Relaxed point defects in BaZrO3 (P63/mmc)

Each is one defect in a periodic cell, named by the atoms that it adds and removes. Nearby atoms may have rearranged, and its site needn't be the most stable one. Unless it was free, the lattice is the bulk crystal's, which may come from another functional.

Ba in place of one O atom (Ba19O53Zr18, charge +2), loosely relaxed in r2SCAN:
90
Lattice="9.0198 5.2076 0 0 10.4152 0 0 0 14.8103" pbc="T T T"
Ba 3.049 8.575 0.627
O 1.574 6.3 1.095
O 4.512 6.047 1.173
O 7.61 6.283 1.227
O 4.521 11.447 1.17
O 8.777 13.985 1.239
O 2.713 3.686 1.347
O 5.786 8.833 1.321
O 7.533 11.217 1.27
Ba 6.046 3.526 1.447
Ba 8.904 8.785 1.42
O 1.65 10.928 1.382
Zr 2.948 1.925 2.099
Zr 0.03 7.015 2.201
Zr 5.976 7.01 2.224
O 6.017 5.373 3.644
Ba 3.053 9.543 3.622
O 1.635 2.068 3.736
Ba 8.72 5.257 3.667
O 0.148 5.395 3.652
Ba 2.988 5.448 3.69
O 7.284 7.841 3.744
O 1.335 7.884 3.738
Ba 6.339 10.524 3.68
O 4.249 12.638 3.704
O 7.636 12.904 3.743
O 4.547 7.679 3.781
Zr 5.978 6.931 5.213
Zr 0.024 6.951 5.205
Zr 2.961 1.802 5.311
Ba 8.922 8.693 5.94
Ba 6.073 13.898 5.915
O 1.618 10.831 5.988
O 4.512 11.046 5.97
O 7.621 6.061 6.079
O 7.542 11.071 6.096
O 4.53 5.853 6.182
O 1.622 6.135 6.181
O 2.803 3.415 6.35
O 5.921 8.567 6.389
O 8.813 13.802 6.353
Ba 3.031 8.563 6.699
Zr 0.008 10.409 7.41
Zr 5.996 10.42 7.417
Zr 3.004 5.218 7.492
O 0.185 1.821 8.425
O 6.113 12.239 8.436
O 7.468 4.588 8.648
O 1.39 9.506 8.645
O 7.419 9.53 8.643
O 4.393 4.25 8.666
O 1.434 4.559 8.675
O 3.162 6.899 8.664
O 4.484 9.775 8.659
Ba 6.023 6.976 9.037
Ba 9.009 12.17 9.026
Ba 3.013 1.769 9.095
Zr 6.026 3.506 9.633
Zr 9.015 8.7 9.637
Zr 3.009 8.72 9.794
O 1.43 2.818 11.087
O 5.862 5.06 11.141
Ba 2.999 5.228 11.085
O 1.609 7.73 11.088
O 7.76 7.731 11.114
O 4.564 8.001 11.083
O 8.834 10.25 11.142
O 2.854 10.415 11.11
Ba 6.027 10.443 11.108
O 4.739 12.989 11.109
O 7.442 13.226 11.082
Ba 9.014 15.618 11.112
Zr 3.016 8.703 12.387
Zr 0.005 3.48 12.578
Zr 6.031 3.495 12.575
Ba 3.024 12.158 13.117
Ba 0.006 6.95 13.167
Ba 6.032 6.966 13.16
O 3.193 6.857 13.476
O 4.543 9.707 13.536
O 1.483 4.488 13.565
O 7.477 4.543 13.609
O 1.375 9.467 13.576
O 6.243 12.138 13.595
O 0.263 1.765 13.702
O 4.442 4.127 13.723
O 7.467 9.399 13.726
Zr 3.012 5.241 14.718
Zr 0.018 0.029 14.799
Zr 6.002 10.466 14.784

Ba in place of one O atom (Ba19O53Zr18, charge +4), loosely relaxed in r2SCAN:
90
Lattice="9.0198 5.2076 0 0 10.4152 0 0 0 14.8103" pbc="T T T"
Zr 0.019 0.016 0.024
Ba 3.083 8.514 0.82
O 1.595 6.239 1.137
O 5.867 8.681 1.14
O 2.731 3.551 1.171
O 4.491 5.957 1.226
O 8.765 13.907 1.18
O 7.612 6.175 1.266
O 7.536 11.135 1.28
O 1.647 10.859 1.421
O 4.53 11.226 1.363
Ba 6.043 3.5 1.497
Ba 8.905 8.728 1.464
Zr 2.954 1.884 2.099
Zr 0.02 6.977 2.205
Zr 5.974 6.968 2.214
O 1.631 2.031 3.708
Ba 8.682 5.236 3.698
O 0.155 5.388 3.694
Ba 2.994 5.394 3.7
O 5.994 5.377 3.694
O 4.524 7.738 3.711
O 7.268 7.838 3.707
O 1.354 7.871 3.705
Ba 2.973 9.629 3.695
Ba 6.312 10.516 3.696
O 4.226 12.728 3.705
O 7.634 12.893 3.705
Zr 0.018 6.968 5.198
Zr 5.971 6.959 5.193
Zr 2.955 1.867 5.31
Ba 6.045 3.495 5.903
Ba 8.906 8.716 5.932
O 1.641 10.845 5.977
O 4.523 11.172 6.01
O 7.611 6.147 6.125
O 7.532 11.116 6.113
O 4.49 5.933 6.17
O 1.598 6.214 6.249
O 8.768 13.882 6.248
O 2.742 3.513 6.274
O 5.878 8.646 6.304
Ba 3.08 8.51 6.574
Zr 0.017 0.011 7.378
Zr 6.011 10.447 7.402
Zr 3 5.218 7.487
O 0.238 1.792 8.456
O 6.125 12.2 8.504
O 4.421 4.243 8.614
O 1.429 9.435 8.588
O 7.426 9.493 8.605
O 4.449 9.744 8.63
O 1.475 4.564 8.706
O 7.518 4.563 8.652
O 3.204 6.942 8.661
Ba 6.043 6.976 9.013
Ba 9.009 12.167 9.003
Ba 3.03 1.784 9.092
Zr 0.007 3.49 9.642
Zr 6.042 3.513 9.641
Zr 3.011 8.727 9.704
O 1.439 2.8 11.103
O 5.882 5.073 11.111
Ba 3.011 5.225 11.104
Ba 8.997 5.219 11.106
O 7.759 7.743 11.107
O 1.714 7.799 11.106
O 4.468 8.077 11.104
O 2.839 10.306 11.108
O 8.853 10.259 11.111
Ba 6.064 10.456 11.107
O 4.741 12.998 11.106
O 7.448 13.212 11.101
Zr 3.011 8.724 12.506
Zr 0.01 3.488 12.57
Zr 6.044 3.513 12.569
Ba 3.034 1.78 13.12
Ba 6.044 6.976 13.197
Ba 9.01 12.165 13.206
O 1.481 4.556 13.512
O 3.209 6.937 13.543
O 4.427 4.226 13.621
O 7.522 4.556 13.565
O 1.432 9.43 13.63
O 7.433 9.476 13.625
O 4.456 9.734 13.582
O 0.251 1.785 13.746
O 6.141 12.185 13.681
Zr 3.002 5.223 14.726
Zr 6.014 10.453 14.809

Ba in place of one O atom (Ba19O53Zr18, charge -2), loosely relaxed in r2SCAN:
90
Lattice="9.0198 5.2076 0 0 10.4152 0 0 0 14.8103" pbc="T T T"
Zr 6.019 10.419 0.017
Zr 9.001 15.604 0.002
Ba 1.625 2.68 0.066
O 0.123 8.513 0.984
O 6.086 8.586 1.086
O 4.627 5.957 1.182
O 7.561 11.17 1.244
O 1.589 5.862 1.37
O 7.658 5.964 1.41
O 1.522 10.914 1.418
O 4.68 11.103 1.424
Ba 3.053 8.719 1.587
Ba 5.994 13.855 1.561
Zr 6.022 6.899 2.249
Zr 0.047 6.963 2.221
Ba 8.795 8.827 2.182
Zr 3.019 12.121 2.286
O 4.614 7.661 3.631
O 7.655 12.9 3.619
Ba 3.068 5.203 3.669
O 1.363 7.803 3.715
Ba 0.029 10.419 3.706
O 1.536 2.421 3.794
O 4.42 2.599 3.796
O 6.097 5.374 3.825
O 7.332 7.806 3.848
Ba 5.951 10.51 3.754
O 0.095 5.388 3.898
O 3.16 10.533 3.885
Zr 2.998 1.778 5.152
Zr 5.995 6.987 5.211
Zr 9.01 12.21 5.194
Ba 5.996 3.502 5.834
Ba 2.999 8.7 5.838
Ba 0.023 3.487 5.975
O 8.832 14.083 6.03
O 2.842 3.648 6.07
O 5.789 8.858 6.056
O 4.405 6.138 6.172
O 7.415 11.362 6.156
O 1.492 0.891 6.283
O 1.456 6.293 6.442
O 7.478 6.26 6.431
O 4.488 11.493 6.458
Zr 3.014 5.219 7.399
Zr 0.018 10.411 7.416
Zr 6.015 10.429 7.402
O 4.594 4.183 8.386
O 1.549 9.322 8.415
O 7.577 9.369 8.355
O 1.599 4.288 8.611
O 4.632 9.489 8.667
O 7.654 14.717 8.684
O 0.184 1.574 8.756
O 3.214 6.76 8.789
O 6.26 11.989 8.771
Ba 3.008 12.132 8.81
Ba 0.03 6.939 8.983
Ba 6.034 6.916 8.982
Zr 0.012 3.443 9.627
Zr 3.038 8.626 9.627
Zr 6.053 13.852 9.615
O 2.949 10.252 10.934
O 8.93 10.297 10.937
O 5.978 5.056 11.029
O 7.602 7.892 10.997
O 4.678 13.063 10.967
O 1.395 2.736 11.108
Ba 2.968 5.196 11.09
Ba 8.975 5.256 11.142
O 1.678 7.818 11.112
Ba 6.103 10.342 11.073
O 4.398 7.924 11.196
O 7.416 13.165 11.195
Zr 9.01 8.724 12.535
Zr 6.014 3.524 12.577
Zr 2.988 8.693 12.58
Ba 3.281 12.005 12.693
Ba 6.041 7.008 13.262
Ba 8.978 12.173 13.254
O 4.346 4.423 13.416
O 1.483 4.78 13.375
O 8.718 6.836 13.443
O 1.411 9.709 13.42
O 7.394 9.684 13.404
O 4.502 9.694 13.547
O 7.388 4.406 13.702
O 5.967 12.207 13.676
O 3.029 7.174 13.873
Zr 3.04 5.314 14.778

Ba in place of one O atom (Ba19O53Zr18, charge -4), loosely relaxed in r2SCAN:
90
Lattice="9.0198 5.2076 0 0 10.4152 0 0 0 14.8103" pbc="T T T"
Zr 0.036 0.063 0.004
Zr 6.019 10.43 0.018
Ba 1.651 2.701 0.077
O 6.006 8.612 1.112
O 8.979 13.831 1.1
O 4.647 5.891 1.212
O 7.612 11.155 1.21
O 7.664 6.066 1.406
O 1.688 6.188 1.384
O 4.738 11.18 1.438
Ba 3.041 8.657 1.533
O 1.574 10.853 1.459
Ba 6.026 13.87 1.581
Ba 8.789 8.786 2.118
Zr 6.008 6.898 2.247
Zr 0.049 6.983 2.223
Zr 3.032 12.133 2.279
Ba 3.048 5.21 3.658
O 4.574 7.608 3.661
Ba 0.038 10.39 3.665
Ba 5.963 10.488 3.744
O 7.595 12.839 3.681
O 1.508 2.375 3.801
O 4.396 2.657 3.801
O 6.165 5.381 3.835
O 1.319 7.886 3.757
O 0.176 5.394 3.875
O 7.285 7.899 3.864
O 3.217 10.536 3.895
Zr 3.001 1.774 5.143
Zr 6.004 6.988 5.209
Zr 9.009 12.205 5.187
Ba 5.998 3.503 5.838
Ba 2.993 8.695 5.832
Ba 0.022 3.496 5.949
O 2.818 3.648 6.049
O 8.81 14.076 6.028
O 5.744 8.85 6.059
O 4.465 6.082 6.215
O 7.468 11.294 6.197
O 1.538 11.273 6.318
O 1.493 6.311 6.422
O 7.523 6.296 6.412
O 4.529 11.527 6.437
Zr 3.009 5.196 7.4
Zr 0.015 10.393 7.414
Zr 6.003 10.409 7.407
O 4.546 4.12 8.403
O 1.51 9.271 8.415
O 7.537 9.312 8.356
O 1.548 4.27 8.556
O 4.586 9.473 8.618
O 7.605 14.674 8.607
O 0.162 1.53 8.782
O 3.21 6.726 8.79
O 6.228 11.942 8.804
Ba 3.002 12.119 8.842
Ba 0.012 6.919 8.979
Ba 6.025 6.902 8.979
Zr 3.022 8.604 9.626
Zr 9.018 8.628 9.629
Zr 6.04 13.832 9.638
O 2.956 10.242 10.88
O 8.917 10.298 10.898
O 4.647 2.701 11.022
O 6.065 5.063 10.959
O 7.587 7.907 10.999
O 1.397 2.734 11.084
Ba 2.972 5.186 11.124
O 1.671 7.799 11.102
Ba 6.091 10.331 11.094
Ba 8.931 5.231 11.169
O 4.414 7.91 11.153
O 7.404 13.138 11.18
Zr 9.018 8.751 12.533
Zr 5.993 3.552 12.602
Zr 2.997 8.643 12.585
Ba 3.211 11.899 12.743
O 4.497 4.687 13.307
O 1.456 4.844 13.338
Ba 6.012 6.991 13.293
Ba 8.973 12.222 13.306
O 8.738 6.871 13.4
O 1.403 9.6 13.439
O 7.405 9.713 13.414
O 4.534 9.653 13.547
O 7.461 4.427 13.634
O 5.95 12.239 13.705
O 3.073 7.128 13.841
Zr 3.012 5.203 14.807

Ba in place of one O atom (Ba19O53Zr18, charge +3, atomic moments summing to 0.8 μB), loosely relaxed in r2SCAN:
90
Lattice="9.0198 5.2076 0 0 10.4152 0 0 0 14.8103" pbc="T T T"
Zr 0.021 0.03 0
Ba 3.054 8.547 0.704
O 1.571 6.297 1.094
O 4.5 6.049 1.184
O 7.61 6.281 1.219
O 4.518 11.449 1.171
O 8.768 13.987 1.248
O 2.708 3.684 1.332
O 5.784 8.833 1.32
O 7.526 11.214 1.266
Ba 8.906 8.784 1.433
O 1.653 10.917 1.403
Ba 6.041 3.525 1.455
Zr 2.945 1.933 2.102
Zr 0.024 7.013 2.203
Zr 5.979 7.008 2.223
O 6.003 5.381 3.644
O 1.636 2.072 3.742
Ba 8.706 5.262 3.668
O 0.15 5.399 3.653
Ba 2.985 5.409 3.696
O 7.272 7.844 3.742
O 1.354 7.879 3.728
Ba 3.034 9.586 3.655
Ba 6.333 10.531 3.681
O 4.247 12.622 3.705
O 7.642 12.91 3.744
O 4.528 7.694 3.779
Zr 5.974 6.934 5.21
Zr 0.023 6.951 5.204
Zr 2.962 1.812 5.319
Ba 8.924 8.69 5.926
Ba 6.07 13.902 5.908
O 1.618 10.824 5.968
O 4.51 11.042 5.964
O 7.618 6.061 6.081
O 7.538 11.068 6.096
O 4.521 5.857 6.174
O 1.623 6.135 6.181
O 8.803 13.801 6.35
O 2.805 3.42 6.36
O 5.923 8.565 6.393
Ba 3.047 8.54 6.62
Zr 0.009 10.411 7.396
Zr 6.001 10.422 7.409
Zr 3.003 5.212 7.489
O 0.195 1.819 8.422
O 6.098 12.237 8.44
O 3.168 6.924 8.648
O 1.411 9.493 8.625
O 4.464 9.764 8.645
O 4.393 4.268 8.679
O 1.443 4.572 8.691
O 7.483 4.587 8.653
O 7.415 9.536 8.651
Ba 6.023 6.98 9.022
Ba 9.01 12.174 9.01
Ba 3.018 1.771 9.096
Zr 6.03 3.51 9.639
Zr 9.019 8.7 9.641
Zr 3.009 8.724 9.757
O 1.435 2.813 11.083
O 5.865 5.064 11.143
Ba 2.999 5.221 11.087
Ba 9.005 5.211 11.11
O 7.758 7.733 11.111
O 1.641 7.751 11.089
O 4.532 8.021 11.084
O 8.839 10.252 11.144
O 2.849 10.377 11.113
Ba 6.044 10.444 11.105
O 4.742 12.987 11.108
O 7.45 13.228 11.077
Zr 3.013 8.704 12.424
Zr 0.008 3.476 12.569
Zr 6.037 3.496 12.566
Ba 3.033 12.156 13.123
Ba 0.008 6.95 13.18
Ba 6.029 6.967 13.173
O 3.196 6.874 13.488
O 1.492 4.493 13.551
O 7.497 4.534 13.6
O 1.4 9.446 13.6
O 4.52 9.69 13.554
O 6.228 12.127 13.579
O 0.274 1.756 13.695
O 4.447 4.141 13.715
O 7.465 9.398 13.719
Zr 3.009 5.235 14.723
Zr 6.004 10.469 14.789

Ba in place of one O atom (Ba19O53Zr18, charge -1, atomic moments summing to 0.4 μB), loosely relaxed in r2SCAN:
90
Lattice="9.0198 5.2076 0 0 10.4152 0 0 0 14.8103" pbc="T T T"
Ba 1.689 2.65 0.04
Zr 9.005 5.2 0.013
Zr 6.022 10.415 0.009
O 0.086 8.514 0.987
O 6.056 8.574 1.083
O 4.597 5.908 1.212
O 7.575 11.14 1.239
O 1.622 5.868 1.395
O 7.645 5.953 1.417
O 1.517 10.922 1.449
O 4.682 11.14 1.406
Ba 3.046 8.714 1.603
Ba 6.015 13.84 1.563
Ba 8.839 8.781 2.147
Zr 0.047 6.952 2.222
Zr 6.01 6.892 2.253
Zr 3.036 12.088 2.335
O 4.604 7.659 3.63
O 7.65 12.898 3.603
Ba 3.057 5.213 3.706
O 1.362 7.793 3.712
Ba 0.011 10.412 3.729
O 1.515 2.399 3.827
O 4.4 2.611 3.777
O 6.087 5.372 3.816
O 7.316 7.81 3.822
Ba 5.957 10.493 3.763
O 0.078 5.378 3.875
O 3.15 10.533 3.872
Zr 2.988 1.78 5.173
Zr 5.994 6.984 5.21
Zr 9.012 12.203 5.19
Ba 5.994 3.498 5.828
Ba 2.999 8.706 5.841
Ba 0.017 3.493 5.971
O 8.826 14.066 6.041
O 2.855 3.636 6.085
O 5.802 8.848 6.059
O 7.418 11.349 6.144
O 4.395 6.138 6.156
O 1.502 0.882 6.301
O 1.466 6.274 6.416
O 7.483 6.251 6.415
O 4.497 11.486 6.444
Zr 3.023 5.218 7.405
Zr 0.014 10.404 7.42
Zr 6.02 10.429 7.399
O 4.609 4.199 8.382
O 1.548 9.311 8.402
O 7.579 9.376 8.368
O 1.609 4.284 8.614
O 4.629 9.489 8.654
O 7.663 14.73 8.707
O 0.183 1.577 8.754
O 3.209 6.759 8.785
O 6.254 12.001 8.761
Ba 3.013 12.132 8.798
Ba 0.03 6.94 8.98
Ba 6.037 6.916 8.986
Zr 0.02 3.442 9.617
Zr 3.038 8.627 9.61
Zr 6.056 13.857 9.616
O 2.941 10.254 10.917
O 8.944 10.29 10.945
O 5.967 5.066 11.05
O 7.624 7.893 11.017
O 4.673 13.087 10.963
O 1.391 2.742 11.119
Ba 2.975 5.199 11.086
Ba 8.978 5.257 11.135
O 1.672 7.83 11.104
Ba 6.127 10.342 11.05
O 4.398 7.935 11.185
O 7.405 13.163 11.202
Zr 0.004 3.532 12.542
Zr 6.013 3.542 12.582
Zr 2.981 8.714 12.553
Ba 3.294 11.994 12.647
Ba 6.047 7.027 13.24
Ba 8.963 12.191 13.238
O 1.472 4.798 13.407
O 1.416 9.737 13.423
O 7.405 9.683 13.413
O 4.328 4.381 13.476
O 8.717 6.896 13.516
O 4.506 9.693 13.531
O 7.4 4.428 13.692
O 5.964 12.208 13.674
O 2.986 7.17 13.828
Zr 3.031 5.389 14.763

Ba in place of one O atom (Ba19O53Zr18, charge -3, atomic moments summing to 0.6 μB), loosely relaxed in r2SCAN:
90
Lattice="9.0198 5.2076 0 0 10.4152 0 0 0 14.8103" pbc="T T T"
Zr 3.02 5.21 -0.001
Zr 9.015 5.217 0.004
Zr 6.013 10.424 0.02
Ba 1.612 2.664 0.09
O 6.017 8.602 1.102
O 8.974 13.805 1.085
O 4.657 5.889 1.189
O 7.604 11.143 1.215
O 1.671 6.139 1.372
O 7.677 6.06 1.401
O 1.564 10.854 1.434
O 4.725 11.173 1.433
Ba 3.041 8.657 1.548
Ba 5.994 13.851 1.574
Ba 8.824 8.812 2.13
Zr 6.01 6.893 2.243
Zr 0.041 6.977 2.231
Zr 3.019 12.13 2.276
O 4.581 7.615 3.645
Ba 3.057 5.205 3.664
O 1.323 7.876 3.745
Ba 0.032 10.398 3.681
O 7.599 12.844 3.671
O 1.51 2.379 3.8
O 4.392 2.648 3.792
O 6.161 5.38 3.823
O 7.297 7.885 3.842
Ba 5.947 10.498 3.759
O 0.167 5.393 3.881
O 3.203 10.544 3.882
Zr 3.001 1.784 5.147
Zr 6.007 6.992 5.2
Zr 9.013 12.211 5.191
Ba 5.997 3.508 5.831
Ba 2.996 8.708 5.836
Ba 0.025 3.503 5.964
O 8.811 14.078 6.038
O 2.817 3.65 6.069
O 5.754 8.848 6.067
O 4.459 6.088 6.191
O 7.469 11.297 6.186
O 1.536 11.273 6.307
O 1.498 6.321 6.421
O 7.523 6.301 6.407
O 4.529 11.526 6.434
Zr 3.017 5.216 7.4
Zr 0.02 10.409 7.412
Zr 6.012 10.423 7.405
O 4.559 4.144 8.399
O 1.521 9.298 8.43
O 7.544 9.328 8.365
O 1.563 4.302 8.58
O 4.592 9.513 8.648
O 7.619 14.712 8.629
O 0.184 1.56 8.766
O 3.22 6.758 8.787
O 6.259 11.973 8.776
Ba 3.007 12.127 8.821
Ba 0.024 6.933 8.984
Ba 6.031 6.915 8.979
Zr 0.007 3.436 9.626
Zr 3.028 8.626 9.639
Zr 6.051 13.847 9.617
O 2.93 10.252 10.938
O 8.919 10.293 10.929
O 6.019 5.059 10.986
O 7.602 7.891 10.997
O 4.677 13.062 10.975
O 1.399 2.749 11.097
Ba 2.97 5.204 11.117
Ba 8.968 5.236 11.15
O 1.682 7.794 11.109
Ba 6.102 10.334 11.073
O 4.416 7.935 11.175
O 7.429 13.158 11.174
Zr 9.001 8.723 12.539
Zr 6.018 3.536 12.574
Zr 2.99 8.655 12.595
Ba 3.267 12.008 12.728
O 4.419 4.521 13.341
Ba 6.004 6.97 13.28
Ba 8.974 12.184 13.285
O 1.455 4.784 13.379
O 8.723 6.836 13.413
O 1.383 9.601 13.449
O 7.386 9.68 13.407
O 4.488 9.695 13.561
O 7.415 4.42 13.673
O 5.968 12.215 13.675
O 3.082 7.108 13.821

Ba in place of one Zr atom (Ba19O54Zr17, charge -2), loosely relaxed in r2SCAN:
90
Lattice="9.0198 5.2076 0 0 10.4152 0 0 0 14.8103" pbc="T T T"
Zr 8.966 15.516 -0.001
O 1.328 5.809 1.05
O 1.347 1.147 1.071
O 6.324 8.672 1.071
O 3.227 3.557 1.307
O 7.471 5.839 1.303
O 7.319 11.441 1.317
O 4.305 6.323 1.388
O 0.3 8.727 1.384
O 4.387 10.994 1.371
Ba 6.012 3.472 1.549
Ba 3.002 8.681 1.586
Ba 9.019 8.677 1.875
Zr 2.975 1.738 2.205
Zr 0.011 6.913 2.203
Zr 6.026 6.966 2.205
O 1.716 2.681 3.72
Ba 3.051 5.19 3.722
O 5.827 5.388 3.703
O 1.497 7.49 3.696
O 7.477 7.588 3.716
O 4.791 7.964 3.707
Ba 6.005 10.458 3.718
O 2.734 10.58 3.697
O 8.848 10.56 3.709
O 4.446 12.765 3.703
O 7.769 13.089 3.713
Ba 8.985 15.59 3.719
Zr 0.015 6.936 5.154
Zr 6.016 6.953 5.155
Zr 2.997 12.141 5.155
Ba 3.01 8.677 5.831
Ba 6.016 13.882 5.81
Ba 0.002 3.472 6.059
O 7.434 5.833 6.142
O 7.363 11.464 6.145
O 1.38 1.023 6.202
O 3.257 3.504 6.159
O 1.434 5.879 6.195
O 4.376 6.228 6.161
O 0.212 8.708 6.175
O 6.218 8.695 6.218
O 4.445 11.078 6.154
Zr 3.003 5.181 7.414
Zr 9 5.225 7.415
Zr 6.04 10.425 7.414
O 1.628 4.128 8.5
O 8.766 6.952 8.488
O 7.64 9.77 8.503
O 2.805 6.916 8.579
O 4.639 9.402 8.592
O 1.568 9.745 8.597
O 4.567 4.517 8.672
O 5.836 12.125 8.657
O 7.634 14.626 8.672
Ba 2.987 1.75 8.937
Ba 6.033 6.957 8.932
Ba 9.018 12.13 8.937
Zr 3.006 8.682 9.613
Zr 6.012 3.474 9.733
Zr 9.018 8.681 9.781
O 1.321 2.386 10.898
O 0.279 5.16 10.904
O 7.418 8.076 10.904
Ba 3.023 5.21 11.048
O 4.271 7.743 11.059
O 1.561 8.054 11.065
O 3.187 10.246 11.068
Ba 6.008 10.435 11.059
Ba 9.009 15.608 11.054
O 4.573 2.839 11.191
O 6.181 5.035 11.197
O 7.282 12.957 11.187
Zr 3.008 8.682 12.561
Zr 6.015 3.472 12.724
Ba 0.005 3.471 13.025
Ba 0.116 6.941 13.086
Ba 5.96 7.039 13.084
Ba 2.952 12.058 13.092
O 2.298 4.189 13.358
O 8.496 6.339 13.366
O 7.267 10.305 13.376
O 2.949 6.941 13.602
O 4.556 9.486 13.596
O 1.543 9.608 13.616
O 4.962 4.768 13.887
O 5.42 12.313 13.862
O 7.678 14.154 13.86
Zr 3.128 5.216 14.807
Zr 5.946 10.512 14.809

Ba in place of one Zr atom (Ba19O54Zr17, charge -1, atomic moments summing to 0.9 μB), loosely relaxed in r2SCAN:
90
Lattice="9.0198 5.2076 0 0 10.4152 0 0 0 14.8103" pbc="T T T"
Zr 3.108 5.223 0.015
Zr 5.936 10.485 0.025
Zr 8.974 15.535 0.002
O 1.316 5.798 1.04
O 1.353 1.13 1.091
O 6.332 8.659 1.062
O 3.223 3.558 1.312
O 7.467 5.834 1.302
O 7.314 11.425 1.317
O 4.31 6.316 1.366
O 0.283 8.711 1.358
O 4.389 11.004 1.35
Ba 6.015 13.885 1.541
Ba 2.99 8.682 1.6
Ba 9.018 8.67 1.867
Zr 2.975 1.743 2.218
Zr 0 6.908 2.205
Zr 6.027 6.959 2.212
O 1.715 2.68 3.725
Ba 3.051 5.187 3.728
O 5.83 5.388 3.704
O 1.49 7.49 3.693
O 7.475 7.589 3.717
O 4.788 7.957 3.699
Ba 6.005 10.456 3.724
O 2.743 10.58 3.701
O 8.851 10.555 3.718
O 4.446 12.764 3.709
O 7.766 13.078 3.71
Ba 8.985 15.585 3.718
Zr 0.014 6.934 5.158
Zr 6.015 6.954 5.158
Zr 2.997 12.143 5.16
Ba 3.005 8.677 5.821
Ba 6.019 13.886 5.802
Ba 0.002 3.468 6.009
O 1.378 1.026 6.205
O 3.252 3.504 6.167
O 7.431 5.848 6.159
O 1.427 5.877 6.211
O 4.373 6.231 6.162
O 0.204 8.711 6.179
O 6.215 8.7 6.22
O 4.439 11.079 6.17
O 7.366 11.456 6.156
Zr 3.009 5.188 7.406
Zr 9.003 5.228 7.414
Zr 6.027 10.427 7.406
O 1.648 4.113 8.522
O 8.777 6.957 8.51
O 7.63 9.764 8.527
O 2.814 6.915 8.589
O 4.645 9.407 8.605
O 1.572 9.747 8.6
O 5.829 12.128 8.65
O 4.575 4.529 8.665
O 7.638 14.63 8.675
Ba 2.998 1.737 8.92
Ba 0.001 6.943 8.923
Ba 6.028 6.952 8.913
Zr 3.007 8.684 9.614
Zr 0.005 3.508 9.72
Zr 6.01 3.478 9.711
O 1.293 2.391 10.928
O 0.292 5.159 10.892
O 7.451 8.069 10.931
Ba 3.037 5.22 11.058
O 4.296 7.758 11.063
O 1.574 8.047 11.067
O 3.178 10.256 11.075
Ba 5.985 10.461 11.061
Ba 9.005 15.594 11.073
O 4.567 2.832 11.172
O 6.179 5.038 11.191
O 7.283 12.96 11.177
Zr 3.013 8.677 12.566
Zr 6.012 3.472 12.693
Ba 0.013 3.525 13
Ba 0.106 6.975 13.106
Ba 5.966 7.014 13.127
Ba 2.96 12.048 13.135
O 2.298 4.155 13.361
O 8.527 6.391 13.385
O 7.267 10.304 13.363
O 2.933 6.927 13.592
O 4.563 9.463 13.608
O 1.542 9.607 13.61
O 5.467 12.269 13.82
O 7.664 14.206 13.827
O 4.915 4.731 13.863

Zr in place of one O atom (Ba18O53Zr19, charge +2, atomic moments summing to 1.4 μB), loosely relaxed in r2SCAN:
90
Lattice="9.0198 5.2076 0 0 10.4152 0 0 0 14.8103" pbc="T T T"
Zr 3.014 5.191 -0.001
Ba 3.012 8.69 0.756
O 1.596 11.137 1.102
O 4.64 11.496 1.133
O 4.58 5.974 1.185
O 1.629 6.318 1.158
O 7.657 6.292 1.22
O 5.791 8.772 1.212
O 7.593 11.137 1.236
O 8.805 13.976 1.212
O 2.817 3.592 1.344
Ba 0.038 3.513 1.537
Ba 5.994 3.5 1.528
Zr -0.001 6.992 2.193
Zr 6.034 7.001 2.187
Zr 3.012 12.126 2.192
O 1.576 2.247 3.701
O 4.314 2.502 3.704
Ba 3.069 5.114 3.707
Ba 8.837 5.331 3.701
O 6.072 5.447 3.694
O 0.307 5.489 3.697
O 4.566 7.696 3.712
O 7.267 7.924 3.707
O 1.217 8.123 3.714
Zr 3.02 8.899 3.698
Ba 6.155 10.547 3.699
O 7.609 12.839 3.705
Zr 6.034 6.99 5.219
Zr 3.01 12.118 5.207
Zr 9.018 12.191 5.214
Ba 0.034 3.5 5.865
Ba 5.992 3.49 5.874
O 2.811 3.574 6.077
O 4.58 5.95 6.207
O 1.635 6.308 6.236
O 7.659 6.27 6.173
O 5.8 8.743 6.225
O 7.593 11.112 6.157
O 8.789 13.951 6.219
O 1.591 11.109 6.275
O 4.64 11.473 6.257
Ba 3.018 8.688 6.633
Zr 3.014 5.189 7.405
Zr 8.993 5.23 7.435
Zr 6.045 10.45 7.43
O 4.383 4.142 8.573
O 1.446 4.492 8.585
O 7.414 4.571 8.623
O 7.422 9.422 8.608
O 6.263 12.125 8.644
O 0.172 1.696 8.659
O 3.211 6.877 8.684
O 1.362 9.394 8.659
O 4.468 9.74 8.67
Ba 2.997 1.748 9.018
Ba 0 6.935 9.02
Ba 6.033 6.962 9.021
Zr 0.007 3.479 9.645
Zr 6.011 3.482 9.645
Zr 3.01 8.675 9.7
O 1.456 2.836 11.106
O 5.813 5.059 11.112
Ba 3.006 5.184 11.106
Ba 8.992 5.232 11.106
O 1.732 7.734 11.102
O 7.72 7.782 11.103
O 4.465 8.053 11.106
O 2.822 10.256 11.107
O 8.881 10.273 11.114
Ba 6.042 10.434 11.107
O 4.727 12.958 11.104
O 7.47 13.278 11.106
Zr 3.006 8.673 12.508
Zr 0.003 3.477 12.569
Zr 6.007 3.476 12.569
Ba 2.991 1.745 13.197
Ba 0 6.933 13.195
Ba 6.03 6.956 13.189
O 0.162 1.679 13.528
O 3.202 6.868 13.517
O 4.469 9.73 13.544
O 6.263 12.108 13.548
O 4.381 4.132 13.65
O 1.443 4.472 13.644
O 7.406 4.553 13.61
O 1.355 9.389 13.55
O 7.421 9.404 13.623
Zr 8.991 5.235 14.777
Zr 6.043 10.453 14.784
